Relaxed surfaces of La4FeIr5 (C2/m)

Miller indices refer to the conventional cell with roughly a = 10.0 Å, b = 5.7 Å, c = 8.6 Å, beta = 115.6°. A slab's termination, or an adsorbate's site, needn't be the most stable one. Unless it was free, the lattice is the bulk crystal's, which may come from another functional.

A (100) slab (6 Fe, 30 Ir and 24 La atoms), relaxed in r2SCAN:
60
Lattice="5.6871 0 0 0 17.4023 0 0 0 27.9882" pbc="T T F"
La 0 2.133 7.985
La 0 10.834 7.985
La 0 6.513 8.069
La 0 15.214 8.069
Ir 1.45 0.061 9.54
Ir 4.237 0.061 9.54
Ir 1.45 8.763 9.54
Ir 4.237 8.763 9.54
Fe 2.844 2.167 9.577
Ir 1.463 4.275 9.583
Ir 4.224 4.275 9.583
Ir 2.844 6.522 9.584
Fe 2.844 10.868 9.577
Ir 1.463 12.976 9.583
Ir 4.224 12.976 9.583
Ir 2.844 15.223 9.584
La 0 6.49 11.34
La 0 15.191 11.34
La 0 2.222 11.39
La 0 10.923 11.39
La 2.844 4.401 12.24
La 2.844 8.668 12.175
La 2.844 13.102 12.24
La 2.844 17.369 12.175
Fe 0 0 13.994
Ir 1.431 2.097 14.011
Ir 4.256 2.097 14.011
Ir 0 4.351 13.994
Ir 1.431 6.604 13.977
Ir 4.256 6.604 13.977
Fe 0 8.701 13.994
Ir 1.431 10.798 14.011
Ir 4.256 10.798 14.011
Ir 0 13.052 13.994
Ir 1.431 15.305 13.977
Ir 4.256 15.305 13.977
La 2.844 4.3 15.748
La 2.844 13.001 15.748
La 2.844 0.033 15.813
La 2.844 8.734 15.813
La 0 2.212 16.648
La 0 6.479 16.599
La 0 10.913 16.648
La 0 15.18 16.599
Ir 2.844 2.179 18.404
Ir 1.463 4.426 18.405
Ir 4.224 4.426 18.405
Fe 2.844 6.534 18.411
Ir 1.45 8.64 18.448
Ir 4.237 8.64 18.448
Ir 2.844 10.881 18.404
Ir 1.463 13.127 18.405
Ir 4.224 13.127 18.405
Fe 2.844 15.236 18.411
Ir 1.45 17.341 18.448
Ir 4.237 17.341 18.448
La 0 2.188 19.919
La 0 10.889 19.919
La 0 6.568 20.003
La 0 15.269 20.003

A (112) slab (8 Fe, 40 Ir and 32 La atoms), relaxed in r2SCAN:
80
Lattice="5.6703 0 0 -0.9702 28.2532 0 0 0 25.2105" pbc="T T F"
La 0.732 4.848 8.164
Ir 5.16 7.571 8.173
La 3.082 18.974 8.164
Ir 1.84 21.698 8.173
Ir 4.268 0.432 8.286
La 2.341 12.125 8.261
Ir 0.948 14.559 8.286
La 4.691 26.252 8.261
La 2.293 8.168 8.552
Fe 5.096 10.033 8.58
La 4.643 22.295 8.552
Fe 1.776 24.16 8.58
Ir 4.262 2.965 8.826
Ir 0.942 17.091 8.826
La 1.306 1.28 8.955
La 3.656 15.406 8.955
Ir 3.535 5.497 9.179
Ir 5.115 12.454 9.223
Ir 0.215 19.624 9.179
Ir 1.795 26.581 9.223
Ir 3.474 10.391 10.422
Ir 0.153 24.517 10.422
Ir 2.289 3.518 10.591
Ir 4.639 17.645 10.591
La 5.014 7.715 10.928
La 1.694 21.842 10.928
La 4.011 0.602 11.037
La 0.691 14.729 11.037
Fe 2.152 5.984 11.14
Fe 4.502 20.111 11.14
Ir 3.451 12.921 11.268
Ir 0.131 27.047 11.268
La 5.183 3.991 11.503
La 0.687 11.141 11.502
La 1.863 18.117 11.503
La 3.037 25.267 11.502
Ir 2.127 8.423 11.771
Ir 4.477 22.55 11.771
Ir 1.072 1.345 12.01
Ir 3.422 15.471 12.01
Ir 0.708 6.385 13.2
Ir 3.058 20.512 13.2
Ir 2.003 13.433 13.44
Ir 4.353 27.56 13.44
La 2.268 3.739 13.708
La 3.444 10.716 13.709
La 4.618 17.866 13.708
La 0.124 24.842 13.709
Ir 0.68 8.936 13.943
Ir 3.03 23.063 13.943
Fe 5.299 1.746 14.071
Fe 1.979 15.873 14.071
La 3.44 7.128 14.173
La 0.12 21.254 14.173
La 2.437 0.015 14.283
La 4.787 14.142 14.283
Ir 5.162 4.212 14.619
Ir 1.842 18.339 14.619
Ir 0.657 11.466 14.789
Ir 3.007 25.592 14.789
Ir 3.916 2.233 16.032
Ir 4.686 9.403 15.987
Ir 0.596 16.36 16.032
Ir 1.366 23.529 15.987
La 0.475 6.451 16.256
La 2.825 20.577 16.256
Ir 3.189 4.765 16.385
Ir -0.131 18.892 16.385
Fe 4.705 11.824 16.631
Fe 1.384 25.95 16.631
La 1.838 13.688 16.658
La 4.188 27.815 16.658
Ir 3.183 7.298 16.924
La 1.789 9.732 16.949
Ir -0.138 21.425 16.924
La 4.139 23.858 16.949
Ir 2.29 0.159 17.038
La 1.048 2.882 17.047
Ir 4.64 14.286 17.038
La 3.398 17.009 17.047

A (31-2) slab (8 Fe, 40 Ir and 32 La atoms), relaxed in r2SCAN:
80
Lattice="9.8406 0 0 -3.9041 16.25 0 0 0 25.2935" pbc="T T F"
Ir 5.669 2.264 8.266
La 0.73 3.676 8.264
Ir -0.313 6.352 8.252
La 4.473 7.63 8.254
Ir 3.717 10.389 8.266
La -1.222 11.801 8.264
Ir -2.265 14.477 8.252
La 2.521 15.755 8.254
Fe 9.821 0.041 8.617
Fe 7.869 8.166 8.617
La 3.131 0.892 8.759
La 7.147 4.783 8.835
La 1.179 9.017 8.759
La 5.195 12.908 8.835
Ir 3.753 3.902 8.906
Ir 1.801 12.027 8.906
Ir 8.197 1.831 9.212
Ir 6.245 9.956 9.212
Ir 2.334 6.121 9.262
Ir 0.382 14.246 9.262
Ir 0.827 1.406 10.521
Ir -1.125 9.531 10.521
Ir 4.753 5.707 10.589
Ir 2.801 13.832 10.589
La 5.632 2.526 11.046
La -0.221 6.543 11.003
La 3.68 10.651 11.046
La -2.173 14.668 11.003
Ir 8.991 3.364 11.184
Ir 7.039 11.489 11.184
Fe 3.005 7.416 11.255
Fe 1.053 15.541 11.255
La 2.317 3.872 11.526
La 0.365 11.997 11.526
La 6.28 8.089 11.561
La 4.328 16.214 11.561
Ir 3.228 0.974 11.925
Ir 1.276 9.1 11.925
Ir 7.137 5.122 11.964
Ir 5.185 13.247 11.964
Ir 5.701 0.586 13.329
Ir 3.749 8.711 13.329
Ir -0.231 4.733 13.369
Ir -2.183 12.858 13.369
La 4.606 5.743 13.732
La 2.654 13.868 13.732
La 0.68 1.836 13.767
La -1.272 9.961 13.767
Fe 7.881 6.416 14.038
Fe 5.929 14.541 14.038
Ir 3.847 2.344 14.11
Ir 1.895 10.469 14.11
La 7.206 3.182 14.248
La 5.254 11.307 14.248
La 1.266 7.29 14.291
La -0.686 15.415 14.291
Ir 8.085 0 14.704
Ir 6.133 8.125 14.704
Ir 2.171 4.301 14.772
Ir 0.219 12.426 14.772
Ir -1.289 7.712 16.031
Ir -3.241 15.837 16.031
Ir 4.641 3.876 16.082
Ir 2.689 12.001 16.082
Ir 9.085 1.805 16.387
Ir 7.133 9.93 16.387
La 5.691 0.924 16.459
La -0.134 4.816 16.534
La 3.739 9.049 16.459
La -2.086 12.941 16.534
Fe 3.017 5.666 16.677
Fe 1.065 13.791 16.677
La 2.268 2.032 17.03
Ir 7.169 3.443 17.027
La 6.413 6.203 17.039
Ir 1.359 7.48 17.042
La 0.316 10.157 17.03
Ir 5.217 11.568 17.027
La 4.461 14.328 17.039
Ir -0.593 15.605 17.042

A (110) slab (6 Fe, 30 Ir and 24 La atoms), relaxed in r2SCAN:
60
Lattice="5.6703 0 0 -1.0377 16.0575 0 0 0 28.1125" pbc="T T F"
La 5.588 0.053 7.782
La 3.796 3.914 7.807
La 2.234 8.082 7.782
La 0.442 11.943 7.807
Ir 2.819 1.14 8.337
Ir 1.08 5.187 8.298
Ir -0.535 9.169 8.337
Ir 3.397 13.216 8.298
Fe 5.113 6.832 9.252
Fe 1.759 14.861 9.252
Ir 1.032 2.779 9.382
Ir 3.348 10.807 9.382
Ir 5.052 4.562 10.414
Ir 1.698 12.591 10.414
Ir 1.189 0.363 10.48
Ir 3.505 8.392 10.48
La 4.015 1.689 10.722
La 2.288 5.648 10.671
La 0.661 9.718 10.722
La 4.604 13.677 10.671
La 1.04 2.733 12.586
La 5.05 6.844 12.635
La 3.356 10.762 12.586
La 1.696 14.873 12.635
Ir 3.797 4.016 12.856
Ir 2.209 7.886 12.905
Ir 0.443 12.045 12.856
Ir 4.525 15.915 12.905
Ir 3.96 1.632 14.056
Fe 2.283 5.646 14.056
Ir 0.606 9.66 14.056
Fe 4.599 13.675 14.056
Ir 2.356 3.406 15.207
Ir 4.672 11.434 15.207
Ir 0.768 7.275 15.256
Ir 3.084 15.304 15.256
La 1.209 0.53 15.526
La 5.185 4.448 15.477
La 3.525 8.559 15.526
La 1.831 12.477 15.477
La 3.904 1.574 17.39
La 2.278 5.644 17.441
La 0.55 9.603 17.39
La 4.594 13.673 17.441
Ir 1.06 2.9 17.632
Ir 3.376 10.929 17.632
Ir 5.184 6.73 17.698
Ir 1.83 14.759 17.698
Ir 1.217 0.484 18.731
Ir 3.533 8.513 18.731
Fe 5.123 4.46 18.861
Fe 1.769 12.489 18.861
Ir 5.1 2.123 19.776
Ir 3.485 6.104 19.815
Ir 1.746 10.152 19.776
Ir 0.131 14.133 19.815
La 2.332 3.21 20.331
La 0.769 7.378 20.306
La 4.648 11.239 20.331
La 3.085 15.406 20.306

A (010) slab (8 Fe, 40 Ir and 32 La atoms), relaxed in r2SCAN:
80
Lattice="9.8114 0 0 2.058 15.5797 0 0 0 27.0208" pbc="T T F"
Ir 8.791 1.944 8.362
Ir 6.955 5.845 8.362
Ir 4.914 9.735 8.362
Ir 3.079 13.635 8.362
La 1.594 0.942 8.923
La 6.178 3.225 8.939
La 9.567 4.564 8.94
La 4.341 6.848 8.923
La 7.529 8.731 8.923
La 2.302 11.015 8.94
La 5.691 12.354 8.939
La 10.275 14.638 8.923
Fe 4.906 0 9.269
Fe 1.029 7.79 9.269
Ir 2.967 3.895 9.734
Ir 8.902 11.685 9.734
Ir 4.014 1.782 10.523
Ir 1.921 6.008 10.523
Ir 9.948 9.572 10.523
Ir 7.856 13.798 10.523
Ir 8.939 1.898 10.894
Ir 6.807 5.892 10.894
Ir 5.062 9.688 10.894
Ir 2.93 13.682 10.894
La 6.549 0.844 11.999
La 9.197 6.946 11.999
La 2.672 8.634 11.999
La 5.321 14.735 11.999
La 1.397 3.137 12.143
Ir 7.873 3.895 12.115
La 4.539 4.653 12.143
La 7.331 10.926 12.143
Ir 3.996 11.685 12.115
La 10.473 12.443 12.143
Fe 0 0 12.184
Fe 5.935 7.79 12.184
Ir 3.995 1.847 13.306
Ir 1.94 5.943 13.306
Ir 9.929 9.637 13.306
Ir 7.875 13.732 13.306
Ir 8.901 1.847 13.715
Ir 6.846 5.943 13.715
Ir 5.024 9.637 13.715
Ir 2.969 13.732 13.715
Fe 4.906 0 14.837
Fe 1.029 7.79 14.837
La 6.302 3.137 14.878
Ir 2.968 3.895 14.906
La 9.444 4.653 14.878
La 2.425 10.926 14.878
Ir 8.902 11.685 14.906
La 5.567 12.443 14.878
La 1.643 0.844 15.022
La 4.292 6.946 15.022
La 7.578 8.634 15.022
La 10.226 14.735 15.022
Ir 4.033 1.898 16.127
Ir 1.901 5.892 16.127
Ir 9.968 9.688 16.127
Ir 7.836 13.682 16.127
Ir 8.919 1.782 16.498
Ir 6.827 6.008 16.498
Ir 5.043 9.572 16.498
Ir 2.95 13.798 16.498
Ir 7.873 3.895 17.287
Ir 3.996 11.685 17.287
Fe 0 0 17.752
Fe 5.935 7.79 17.752
La 6.5 0.942 18.098
La 1.273 3.225 18.082
La 4.661 4.564 18.081
La 9.246 6.848 18.098
La 2.623 8.731 18.098
La 7.208 11.015 18.081
La 10.597 12.354 18.082
La 5.37 14.638 18.098
Ir 3.885 1.944 18.659
Ir 2.049 5.845 18.659
Ir 9.82 9.735 18.659
Ir 7.985 13.635 18.659

A (11-1) slab (6 Fe, 30 Ir and 24 La atoms), relaxed in r2SCAN with the first 20 atoms held:
60
Lattice="5.6703 0 0 -1.0715 16.678 0 0 0 28.0425" pbc="T T F"
La 2.345 8.157 12.416
La 1.809 16.496 12.416
Ir -0.461 7.179 12.804
Ir -0.997 15.518 12.804
Ir 2.744 2.916 12.911
Ir 1.141 5.048 12.857
Ir 2.208 11.255 12.911
Ir 0.606 13.387 12.857
La -0.062 1.938 13.298
La -0.598 10.277 13.298
La 4.047 4.985 14.684
La 3.512 13.324 14.684
Ir 3.78 8.059 15.107
Ir 3.244 16.398 15.107
Fe 2.818 1.756 15.155
Ir 1.321 3.792 15.204
Fe 2.283 10.095 15.155
Ir 0.785 12.131 15.204
La 1.053 6.866 15.626
La 0.518 15.205 15.626
La -0.309 5.953 7.708
La -0.844 14.292 7.708
Ir 5.464 1.175 8.445
Ir 4.928 9.514 8.445
La 2.914 0.116 8.509
Ir 2.44 5.589 8.47
La 2.378 8.455 8.509
Ir 1.904 13.928 8.47
Ir 4.126 3.556 8.597
Ir 3.591 11.895 8.597
La 1.245 3.172 9.882
La 0.709 11.511 9.882
Fe 5.131 8.288 10.512
Fe 4.595 16.627 10.512
Ir 0.972 6.326 10.565
Ir 0.436 14.665 10.565
Ir 4.102 1.944 10.74
Ir 3.566 10.283 10.74
La 3.958 5.141 11.065
La 3.422 13.48 11.065
La 0.009 1.578 16.951
La -0.527 9.917 16.951
Ir 2.932 0.511 17.416
Ir 3.98 6.736 17.352
Ir 2.396 8.85 17.416
Ir 3.444 15.075 17.352
Ir -0.023 4.648 17.501
Ir -0.558 12.987 17.501
La 2.778 3.688 18.068
La 2.243 12.027 18.068
La 1.105 6.657 19.411
La 0.569 14.996 19.411
Ir 1.212 1.366 19.455
Ir 0.677 9.705 19.455
Fe -0.06 3.499 19.726
Ir 4.227 5.724 19.694
Fe -0.596 11.838 19.726
Ir 3.691 14.063 19.694
La 4.361 0.399 20.141
La 3.825 8.738 20.141

A (001) slab (4 Fe, 20 Ir and 16 La atoms), relaxed in r2SCAN:
40
Lattice="5.6703 0 0 -0.0337 9.8406 0 0 0 31.2197" pbc="T T F"
Ir 3.535 8.591 8.2
La 1.205 0.003 8.318
La 3.49 5.897 8.394
Ir 4.131 0.815 9.829
Ir 2.908 3.199 9.896
Ir 5.515 8.072 9.922
Ir 1.264 5.851 10.004
La 0.03 3.276 10.608
La 2.749 8.206 11.099
Fe 5.622 0.033 11.669
Fe 2.852 4.911 11.656
La 2.908 1.744 12.46
La 0.007 6.531 12.586
Ir 0.114 1.718 13.568
Ir 4.379 4.138 13.578
Ir 1.377 9.093 13.644
Ir 2.87 6.559 13.653
La 1.647 4.197 14.885
La 4.351 9.142 14.899
Ir 1.68 0.973 15.607
Ir 4.498 5.894 15.607
La 4.646 2.645 16.315
La 1.679 7.591 16.329
Ir 3.246 0.229 17.646
Ir 1.95 2.695 17.569
Ir 0.456 5.229 17.56
Ir 4.618 7.649 17.636
La 3.32 5.256 18.627
La 0.453 0.202 18.754
Fe 3.409 1.914 19.545
Fe 0.474 6.876 19.557
La 0.578 3.581 20.114
La 3.297 8.511 20.605
Ir 2.063 5.936 21.21
Ir 3.483 3.715 21.292
Ir 0.419 8.587 21.317
Ir 4.9 1.131 21.384
La 5.507 5.89 22.82
La 2.155 1.943 22.896
Ir 5.462 3.195 23.014

A (401) slab (6 Fe, 30 Ir and 24 La atoms, net moment 0.1 μB), relaxed in r2SCAN with the first 23 atoms held:
60
Lattice="5.6871 0 0 2.8436 20.0743 0 0 0 28.6555" pbc="T T F"
La 5.687 6.915 12.169
Ir 2.844 15.829 12.424
La 2.844 4.669 12.679
Ir 4.262 18.039 12.892
Ir 7.112 18.039 12.892
La 5.687 11.237 13.221
Fe 0 0 13.376
La 2.844 8.838 13.531
Ir 1.418 2.035 13.859
Ir 4.269 2.035 13.859
La 5.687 15.405 14.072
Ir 5.687 4.245 14.328
La 2.844 13.159 14.583
Ir 1.418 6.455 14.796
Ir 4.269 6.455 14.796
La 5.687 19.727 15.124
Fe 5.687 8.49 15.28
La 2.844 17.328 15.435
Ir 4.269 10.526 15.763
Ir 7.106 10.526 15.763
La 2.844 3.821 15.976
Ir 5.687 12.736 16.231
La 5.687 1.575 16.487
La 5.687 3.229 8.039
La 5.685 7.632 8.955
Ir 1.429 1.194 9.289
Ir 4.258 1.194 9.289
Fe 2.843 3.161 9.67
La 5.687 11.785 9.83
Ir 1.456 5.206 9.998
Ir 4.23 5.206 9.999
La 2.843 18.773 10.447
Ir 2.842 7.356 10.473
La 5.686 15.853 10.842
Ir 1.451 9.524 10.928
Ir 4.236 9.523 10.928
La 5.687 2.83 11.382
Fe 2.843 11.558 11.419
La 2.843 0.491 11.692
Ir 4.205 13.616 11.893
Ir 7.169 13.617 11.892
Ir 4.29 14.903 16.721
Ir 7.084 14.903 16.721
La 2.844 8.137 17.036
Fe 5.687 16.93 17.16
La 5.687 5.686 17.335
Ir 4.291 18.956 17.696
Ir 7.084 18.955 17.695
La 2.844 12.103 17.887
Ir 2.845 1.049 18.143
Ir 1.461 3.206 18.623
Ir 4.227 3.206 18.624
La 5.687 9.738 18.77
La 2.844 16.542 18.751
Fe 2.843 5.244 19.013
Ir 1.453 7.187 19.506
Ir 4.235 7.187 19.505
Ir 2.843 9.678 19.466
La 5.688 0.723 19.653
La 5.687 5.122 20.695

A (10-2) slab (10 Fe, 50 Ir and 40 La atoms), relaxed in r2SCAN:
100
Lattice="5.6871 0 0 0 35.1353 0 0 0 24.5077" pbc="T T F"
La 0 6.416 7.604
La 0 11.274 7.623
La 0 23.984 7.604
La 0 28.841 7.623
La 0 2.251 7.81
La 0 15.154 7.828
La 0 19.818 7.81
La 0 32.722 7.828
Fe 2.844 4.293 7.986
Ir 1.507 8.692 8.019
Ir 4.18 8.692 8.019
Fe 2.844 21.861 7.986
Ir 1.507 26.259 8.019
Ir 4.18 26.259 8.019
Ir 2.844 12.756 8.13
Ir 1.512 17.488 8.148
Ir 4.175 17.488 8.148
Ir 2.844 30.324 8.13
Ir 1.512 35.056 8.148
Ir 4.175 35.056 8.148
La 2.844 10.551 9.84
La 2.844 28.118 9.84
Ir 1.319 4.361 9.856
Ir 4.368 4.361 9.856
Ir 1.319 21.929 9.856
Ir 4.368 21.929 9.856
Fe 0 8.752 9.964
Fe 0 26.32 9.964
La 2.844 6.886 10.055
La 2.844 24.454 10.055
La 2.844 1.762 10.18
Ir 1.323 13.317 10.17
Ir 4.364 13.317 10.17
La 2.844 15.829 10.174
La 2.844 19.33 10.18
Ir 1.323 30.885 10.17
Ir 4.364 30.885 10.17
La 2.844 33.397 10.174
Ir 0 0.134 10.288
Ir 0 17.701 10.288
Ir 1.459 8.753 12.035
Ir 4.229 8.753 12.035
Ir 1.459 26.32 12.035
Ir 4.229 26.32 12.035
La 0 11.374 12.105
La 0 28.941 12.105
La 0 2.711 12.214
La 0 20.279 12.214
Ir 2.844 4.407 12.254
La 0 6.104 12.293
Fe 2.844 13.191 12.254
Ir 2.844 21.975 12.254
La 0 23.671 12.293
Fe 2.844 30.759 12.254
La 0 15.009 12.402
La 0 32.576 12.402
Ir 1.459 0.062 12.472
Ir 4.229 0.062 12.472
Ir 1.459 17.63 12.472
Ir 4.229 17.63 12.472
Ir 0 8.681 14.22
Ir 0 26.249 14.22
La 2.844 7.052 14.328
La 2.844 10.553 14.334
Ir 1.323 13.065 14.338
Ir 4.364 13.065 14.338
La 2.844 24.62 14.328
La 2.844 28.121 14.334
Ir 1.323 30.633 14.338
Ir 4.364 30.633 14.338
Fe 0 0.062 14.544
La 2.844 1.928 14.453
Fe 0 17.63 14.544
La 2.844 19.496 14.453
Ir 1.319 4.453 14.652
Ir 4.368 4.453 14.652
La 2.844 15.832 14.667
Ir 1.319 22.021 14.652
Ir 4.368 22.021 14.652
La 2.844 33.399 14.667
Ir 1.512 8.894 16.36
Ir 4.175 8.894 16.36
Ir 2.844 13.626 16.378
Ir 1.512 26.462 16.36
Ir 4.175 26.462 16.36
Ir 2.844 31.194 16.378
Ir 1.507 0.123 16.489
Ir 4.18 0.123 16.489
Fe 2.844 4.522 16.521
Ir 1.507 17.691 16.489
Ir 4.18 17.691 16.489
Fe 2.844 22.089 16.521
La 0 6.564 16.698
La 0 11.228 16.68
La 0 24.132 16.698
La 0 28.796 16.68
La 0 2.398 16.904
La 0 15.109 16.885
La 0 19.966 16.904
La 0 32.676 16.885

A (31-3) slab (10 Fe, 50 Ir and 40 La atoms), relaxed in r2SCAN:
100
Lattice="9.8406 0 0 -3.9235 18.6708 0 0 0 27.4687" pbc="T T F"
Ir 3.099 11.472 8.147
La 3.166 2.435 8.345
Ir 4.783 4.426 8.314
La 5.94 11.825 8.301
Ir -2.119 13.911 8.357
La -0.248 5.473 8.45
La 2.743 14.779 8.466
Fe 3.073 6.032 9.088
Ir 7.232 4.129 9.185
Ir -1.144 8.383 9.235
Ir 0.343 13.513 9.229
Fe 6.07 15.499 9.174
Ir 1.898 17.706 9.309
La 6.327 6.905 9.409
La -0.579 16.28 9.422
La 3.66 9.408 9.538
La 0.595 0.165 9.867
La 0.277 10.753 9.855
Ir 1.274 7.535 10.039
La 6.998 1.437 10.126
Ir 4.304 17.003 10.101
Ir 3.901 0.646 10.228
Ir -0.139 3.202 10.25
Ir 6.869 9.987 10.239
Ir 2.833 12.678 10.383
La 4.729 4.07 11.133
La -2.112 13.358 11.086
Ir 3.826 6.954 11.26
Fe 7.984 4.721 11.42
Ir -2.964 16.354 11.366
Ir 2.227 2.314 11.463
Ir 5.207 11.696 11.471
Fe 1.141 14.126 11.49
La 1.302 5.268 11.79
La 4.344 14.689 11.917
La -1.147 7.987 12.038
La 1.788 17.307 12.116
Ir 2.018 8.546 12.39
Ir 6.287 6.255 12.516
Ir 5.014 17.96 12.485
Ir 4.763 1.583 12.622
Ir -2.112 10.913 12.626
Ir -0.629 15.624 12.592
La 5.24 9.09 12.879
La -0.365 2.362 13.046
La 2.602 11.683 13.055
La -1.59 18.448 13.07
Ir 0.261 10.118 13.621
Ir 7.128 0.829 13.68
Fe 2.997 3.086 13.734
Fe 5.956 12.421 13.734
Ir 8.707 5.343 13.789
Ir 1.811 14.724 13.847
La 6.359 3.81 14.423
La 3.661 6.394 14.398
La -0.53 13.159 14.414
La -3.169 15.752 14.59
Ir 1.232 4.589 14.846
Ir 4.183 13.929 14.842
Ir 2.701 9.218 14.877
Ir 6.898 6.882 14.984
Ir 5.625 18.587 14.953
Ir 0.053 16.296 15.079
La 0.283 7.536 15.353
La 3.218 16.855 15.431
La 7.568 10.153 15.551
La 4.693 0.904 15.679
Fe 7.851 1.45 16.049
Ir 3.768 3.858 16.005
Fe 0.93 10.716 15.978
Ir 6.705 13.146 15.998
Ir 5.035 8.488 16.103
Ir -1.754 17.888 16.208
La 1.266 2.101 16.336
La 4.184 11.484 16.382
Ir -0.761 12.165 17.085
Ir 6.134 2.97 17.219
Ir 2.094 5.526 17.24
Ir 5.043 14.855 17.23
La 8.838 4.734 17.343
Ir 7.608 7.839 17.368
Ir 0.798 17.307 17.43
La 5.4 6.007 17.602
La 1.794 14.089 17.613
La -1.589 15.434 17.93
La 2.651 8.562 18.047
La 5.585 17.937 18.059
Ir 0.174 7.136 18.16
Ir 1.728 11.329 18.24
Ir 3.215 16.459 18.234
Ir 8.603 2.043 18.284
Fe 5.842 9.343 18.295
Fe 2.922 0.139 18.381
La 6.243 0.698 19.018
La -0.671 10.063 19.003
La 2.829 3.736 19.124
Ir 4.19 10.931 19.111
Ir 1.212 1.745 19.155
La 5.972 13.018 19.167
Ir -1.028 13.371 19.322
